Relaxed structures: Fm-3m TbAs(100) on Fm-3m LiI(100)

1 cell of TbAs(100) on 1 of LiI(100), with [01-1] along [011]; the film is strained by +2.5% and +2.5% in the plane and −0.5% along its normal. The learned potential PET-MAD placed the film on the substrate, for up to three pairs of terminations. DFT then relaxed up to 6 Å on each side of the interface, with the rest of the substrate held and the rest of the film rigid, and the same atoms of each slab alone.

The interface (4 As, 7 I, 7 Li and 4 Tb atoms), relaxed in r2SCAN+rVV10:
22
Lattice="4.2215 0 0 0 4.2215 0 0 0 43.2" pbc="T T F"
I 2.116 2.107 6.822
Li 0.005 0.001 7.088
Li 2.124 2.118 9.751
I 0.003 4.219 9.882
Li 0 0 12.801
I 2.111 2.111 12.801
I 0 0 15.786
Li 2.111 2.111 15.786
Li 0 0 18.771
I 2.111 2.111 18.771
Li 2.11 2.108 21.634
I 4.22 0.001 21.752
I 2.105 2.118 24.668
Li 4.212 0.007 25.067
As 4.216 0.009 27.728
Tb 2.105 2.12 27.809
Tb 4.216 0.01 30.625
As 2.105 2.121 30.661
As 4.214 0.009 33.522
Tb 2.108 2.121 33.552
Tb 4.214 0.012 36.321
As 2.106 2.121 36.458

The strained slab of Fm-3m TbAs(100) alone (4 As and 4 Tb atoms), relaxed in r2SCAN+rVV10:
8
Lattice="4.2215 0 0 0 4.2215 0 0 0 22.4" pbc="T T F"
As 4.22 0.009 6.837
Tb 2.107 2.122 6.979
Tb 4.221 0.008 9.741
As 2.108 2.119 9.781
As 4.22 0.005 12.626
Tb 2.113 2.117 12.657
Tb 4.22 0.008 15.426
As 2.112 2.117 15.563
